Relaxed point defects in YTaO4 (P2/c)

Each is one defect in a periodic cell, named by the atoms that it adds and removes. Nearby atoms may have rearranged, and its site needn't be the most stable one. Unless it was free, the lattice is the bulk crystal's, which may come from another functional.

One O vacancy (O47Ta12Y12, charge +2), loosely relaxed in r2SCAN:
71
Lattice="5.7118 -5.4594 -5.2724 5.7118 5.4594 -5.2724 3.9224 0 10.5425" pbc="T T T"
O 9.909 0.471 -8.414
Ta 8.401 -1.652 -6.595
Y 10.892 1.212 -6.53
O 9.584 -0.422 -5.773
O 7.179 -2.446 -5.287
O 7.113 3.106 -5.33
O 9.481 2.453 -5.202
O 6.931 0.493 -4.768
O 12.055 0.44 -4.742
Y 5.547 -1.208 -4.066
Y 10.746 -1.23 -3.99
Ta 8.139 1.674 -3.958
Y 5.553 4.188 -3.947
O 9.27 0.408 -3.151
O 4.182 0.441 -3.129
O 8.317 -2.725 -2.716
O 6.813 2.405 -2.69
O 4.044 3.082 -2.592
O 9.18 3.062 -2.584
O 4.146 -2.36 -2.516
O 6.565 -0.544 -2.163
O 11.745 -0.444 -2.117
O 6.681 5.066 -2.111
Y 5.333 1.304 -1.381
Ta 2.721 -1.63 -1.309
Y 10.399 1.299 -1.325
Ta 7.855 3.823 -1.32
Ta 7.786 -1.6 -1.248
O 9.091 -0.474 -0.572
O 14.098 -0.437 -0.514
O 3.641 -0.226 -0.319
O 6.452 -2.449 -0.145
O 6.522 3.088 -0.06
O 11.604 -2.412 -0.048
O 3.913 2.429 0.008
O 8.858 2.379 0.045
O 8.868 -3.037 0.051
O 6.409 0.396 0.435
O 11.485 0.469 0.528
O 1.128 0.502 0.589
Ta 2.699 1.381 1.047
Ta 7.567 -3.81 1.31
Y 5.01 -1.306 1.342
Y 10.106 -1.267 1.328
Ta 7.505 1.67 1.306
Ta 12.657 1.682 1.314
O 8.703 -5.03 2.124
O 8.713 0.465 2.08
O 3.721 0.375 2.209
O 6.211 -3.047 2.55
O 6.095 2.411 2.542
O 11.316 -3.052 2.603
O 11.362 2.437 2.598
O 8.579 -2.412 2.68
O 8.521 3.054 2.684
O 6.088 -0.435 3.143
O 11.159 -0.431 3.167
Ta 7.24 -1.667 3.938
Y 9.778 1.319 3.927
Y 9.762 -4.17 3.95
Y 4.716 1.221 4.041
Ta 7.216 3.806 3.961
O 8.413 -0.413 4.706
O 3.311 -0.447 4.798
O 5.908 -2.391 5.206
O 8.297 -3.013 5.345
O 8.272 2.401 5.328
O 5.772 0.431 5.834
Y 4.381 -1.301 6.608
Ta 6.946 1.683 6.605
O 5.44 -0.443 8.454

One O vacancy (O47Ta12Y12, charge -2), loosely relaxed in r2SCAN:
71
Lattice="5.7118 -5.4594 -5.2724 5.7118 5.4594 -5.2724 3.9224 0 10.5425" pbc="T T T"
O 9.899 0.453 -8.424
Ta 8.434 -1.671 -6.596
Y 11.075 1.279 -6.595
O 9.609 -0.413 -5.831
O 7.071 -2.374 -5.344
O 9.454 2.392 -5.264
O 7.109 3.12 -5.291
O 6.938 0.484 -4.779
O 12.063 0.442 -4.732
O 6.76 -4.855 -4.551
Y 10.669 -1.285 -4.006
Ta 8.129 1.681 -3.973
Y 5.564 4.194 -3.951
Y 5.626 -1.234 -3.945
Ta 8.031 -3.645 -3.815
O 4.16 0.464 -3.174
O 9.309 0.453 -3.214
O 6.784 2.362 -2.683
O 4.088 -2.393 -2.614
O 9.337 -2.362 -2.596
O 4.045 3.087 -2.623
O 9.159 3.05 -2.609
O 6.532 -0.474 -2.069
O 11.769 -0.477 -2.131
O 6.61 4.941 -2.073
Ta 7.771 -1.819 -1.466
Ta 2.736 -1.686 -1.334
Y 10.342 1.2 -1.325
Y 5.233 1.271 -1.312
Ta 7.834 3.755 -1.317
O 9.03 -0.495 -0.611
O 14.135 -0.463 -0.532
O 3.885 -0.447 -0.55
O 6.456 -2.434 -0.072
O 11.653 -2.332 -0.002
O 8.876 2.384 0.04
O 6.508 3.041 -0.029
O 8.913 -3.029 0.132
O 3.75 2.47 0.055
O 6.324 0.455 0.536
O 11.455 0.477 0.515
Y 10.03 -1.272 1.249
Ta 7.534 -3.775 1.315
Y 4.946 -1.244 1.307
Ta 7.521 1.654 1.313
Ta 12.658 1.666 1.314
O 3.607 0.443 2.048
O 8.709 -4.997 2.129
O 8.715 0.445 2.099
O 6.196 -3.088 2.611
O 11.324 -3.104 2.613
O 6.25 2.34 2.638
O 11.334 2.386 2.613
O 8.555 -2.377 2.687
O 8.593 3.071 2.661
O 11.147 -0.469 3.141
O 6.022 -0.466 3.154
Y 4.52 1.283 3.876
Y 9.781 1.262 3.926
Ta 7.237 3.78 3.944
Y 9.801 -4.163 3.993
Ta 7.208 -1.663 3.956
O 8.405 -0.449 4.728
O 3.257 -0.457 4.765
O 8.24 -3.09 5.287
O 5.897 -2.348 5.268
O 8.279 2.366 5.285
O 5.7 0.482 5.777
Y 4.369 -1.251 6.592
Ta 6.903 1.673 6.56
O 5.438 -0.461 8.469

One O vacancy (O47Ta12Y12, charge -1, atomic moments summing to 0.7 μB), loosely relaxed in r2SCAN:
71
Lattice="5.7118 -5.4594 -5.2724 5.7118 5.4594 -5.2724 3.9224 0 10.5425" pbc="T T T"
O 9.899 0.451 -8.423
Ta 8.432 -1.664 -6.592
Y 11.026 1.274 -6.587
O 9.608 -0.418 -5.815
O 7.085 -2.37 -5.322
O 9.455 2.39 -5.25
O 7.106 3.108 -5.297
O 6.931 0.478 -4.768
O 12.066 0.438 -4.742
Y 10.679 -1.287 -3.985
Y 5.589 -1.247 -3.967
Ta 8.123 1.677 -3.963
Y 5.568 4.194 -3.951
Ta 8.075 -3.69 -3.859
O 4.171 0.459 -3.165
O 9.305 0.453 -3.194
O 6.791 2.367 -2.669
O 4.087 -2.398 -2.601
O 9.27 -2.384 -2.601
O 4.046 3.082 -2.609
O 9.157 3.065 -2.608
O 6.56 -0.495 -2.097
O 11.77 -0.465 -2.128
O 6.626 4.977 -2.086
Ta 7.789 -1.769 -1.411
Ta 2.734 -1.679 -1.326
Y 10.358 1.23 -1.324
Y 5.243 1.275 -1.311
Ta 7.836 3.778 -1.317
O 9.035 -0.498 -0.594
O 14.129 -0.456 -0.526
O 3.889 -0.447 -0.534
O 6.46 -2.441 -0.083
O 11.63 -2.366 -0.03
O 8.87 2.381 0.032
O 6.507 3.057 -0.034
O 8.886 -3.058 0.093
O 3.754 2.452 0.054
O 6.338 0.449 0.523
O 11.461 0.464 0.516
O 1.1 0.569 0.669
Ta 7.534 -3.792 1.32
Y 4.955 -1.259 1.31
Y 10.052 -1.28 1.271
Ta 7.526 1.658 1.307
Ta 12.655 1.664 1.312
O 8.714 -5.003 2.129
O 3.595 0.45 2.092
O 8.718 0.449 2.095
O 6.191 -3.077 2.595
O 11.319 -3.087 2.606
O 6.231 2.361 2.614
O 11.334 2.391 2.602
O 8.556 -2.382 2.68
O 8.583 3.071 2.666
O 11.151 -0.462 3.148
O 6.031 -0.458 3.152
Y 4.609 1.279 3.915
Y 9.783 1.273 3.93
Ta 7.237 3.786 3.946
Y 9.801 -4.169 3.985
Ta 7.214 -1.665 3.95
O 8.403 -0.444 4.726
O 3.288 -0.458 4.762
O 5.895 -2.369 5.246
O 8.252 -3.074 5.298
O 8.275 2.379 5.299
O 5.726 0.467 5.788
Y 4.379 -1.263 6.596
Ta 6.918 1.674 6.574
O 5.447 -0.456 8.463

One O vacancy (O47Ta12Y12), loosely relaxed in r2SCAN:
71
Lattice="5.7118 -5.4594 -5.2724 5.7118 5.4594 -5.2724 3.9224 0 10.5425" pbc="T T T"
O 9.901 0.452 -8.43
Ta 8.422 -1.697 -6.582
Y 10.981 1.279 -6.594
O 9.605 -0.478 -5.793
O 7.044 -2.469 -5.342
O 7.081 3.085 -5.29
O 9.445 2.377 -5.231
O 6.951 0.438 -4.754
O 12.045 0.444 -4.759
Ta 8.026 -3.886 -4.052
Y 5.567 -1.289 -3.95
Y 10.673 -1.293 -3.937
Ta 8.124 1.656 -3.946
Y 5.551 4.163 -3.946
O 4.19 0.453 -3.168
O 9.309 0.452 -3.141
O 6.834 -3.112 -2.734
O 6.785 2.376 -2.673
O 4.043 -2.386 -2.59
O 4.036 3.072 -2.599
O 9.15 3.072 -2.592
O 9.256 -2.325 -2.464
O 6.651 5.017 -2.166
O 6.653 -0.477 -2.126
O 11.773 -0.441 -2.107
Ta 2.693 -1.658 -1.309
Ta 7.875 -1.65 -1.302
Y 5.268 1.263 -1.317
Y 10.382 1.284 -1.303
Ta 7.816 3.799 -1.326
O 3.922 -0.467 -0.544
O 14.168 -0.462 -0.523
O 8.97 -0.396 -0.458
O 6.494 -2.411 -0.058
O 6.481 3.072 -0.053
O 11.619 -2.371 -0.038
O 3.699 2.36 0.039
O 8.857 2.409 0.044
O 8.868 -3.054 0.072
O 6.335 0.454 0.529
O 11.453 0.458 0.538
Ta 7.508 -3.791 1.313
Y 4.966 -1.285 1.31
Y 10.088 -1.281 1.332
Ta 7.533 1.661 1.316
Ta 12.64 1.673 1.329
O 8.7 -5.006 2.103
O 3.527 0.43 2.066
O 8.707 0.457 2.136
O 6.182 -3.071 2.594
O 11.305 -3.08 2.58
O 6.211 2.385 2.598
O 11.31 2.389 2.617
O 8.55 -2.39 2.688
O 8.566 3.081 2.669
O 6.026 -0.455 3.153
O 11.153 -0.475 3.181
Y 9.774 -4.177 3.944
Y 4.635 1.295 3.918
Ta 7.216 -1.657 3.958
Y 9.786 1.273 3.96
Ta 7.24 3.798 3.953
O 3.279 -0.438 4.737
O 8.405 -0.455 4.758
O 5.885 -2.382 5.237
O 8.246 -3.078 5.311
O 8.265 2.383 5.307
O 5.73 0.46 5.772
Y 4.358 -1.266 6.579
Ta 6.919 1.657 6.573
O 5.44 -0.444 8.431

One O vacancy (O47Ta12Y12, charge +1, atomic moments summing to 0.5 μB), loosely relaxed in r2SCAN:
71
Lattice="5.7118 -5.4594 -5.2724 5.7118 5.4594 -5.2724 3.9224 0 10.5425" pbc="T T T"
O 9.903 0.443 -8.449
Ta 8.414 -1.677 -6.59
Y 10.968 1.277 -6.619
O 9.597 -0.454 -5.814
O 7.099 -2.531 -5.33
O 7.09 3.119 -5.265
O 9.442 2.379 -5.245
O 6.948 0.434 -4.762
O 12.053 0.456 -4.788
Y 5.545 -1.287 -3.957
Y 10.725 -1.245 -3.967
Ta 8.123 1.655 -3.953
Ta 8.218 -3.688 -3.918
Y 5.512 4.108 -3.912
O 9.31 0.442 -3.159
O 4.177 0.436 -3.15
O 6.789 -3.05 -2.701
O 6.781 2.366 -2.674
O 4.04 -2.391 -2.594
O 9.153 -2.399 -2.588
O 4.029 3.05 -2.577
O 9.152 3.06 -2.599
O 6.657 5.01 -2.185
O 6.623 -0.449 -2.119
O 11.786 -0.436 -2.11
Ta 2.7 -1.671 -1.307
Ta 7.793 -1.65 -1.3
Y 5.274 1.267 -1.315
Y 10.377 1.283 -1.313
Ta 7.825 3.803 -1.333
O 8.994 -0.451 -0.526
O 14.186 -0.471 -0.512
O 3.849 -0.429 -0.503
O 11.61 -2.402 -0.052
O 6.504 3.086 -0.052
O 8.847 -3.068 0.035
O 6.478 -2.376 -0.038
O 8.863 2.389 0.048
O 3.803 2.441 0.076
O 11.454 0.446 0.531
O 6.335 0.454 0.521
Ta 7.513 -3.793 1.303
Y 4.957 -1.286 1.317
Y 10.081 -1.284 1.31
Ta 7.524 1.666 1.317
Ta 12.634 1.669 1.318
O 8.695 -5.013 2.097
O 3.555 0.433 2.088
O 8.7 0.444 2.115
O 6.189 -3.07 2.586
O 11.3 -3.075 2.576
O 6.192 2.398 2.594
O 11.305 2.391 2.61
O 8.563 -2.409 2.686
O 8.561 3.063 2.686
O 6.028 -0.456 3.157
O 11.14 -0.478 3.174
Y 9.74 -4.158 3.902
Y 9.771 1.27 3.949
Ta 7.214 -1.668 3.952
Y 4.681 1.266 3.968
Ta 7.242 3.799 3.96
O 3.297 -0.453 4.741
O 8.402 -0.459 4.749
O 5.895 -2.392 5.236
O 8.259 -3.081 5.309
O 8.264 2.379 5.332
O 5.732 0.431 5.801
Y 4.359 -1.289 6.595
Ta 6.916 1.642 6.588
O 5.412 -0.437 8.499
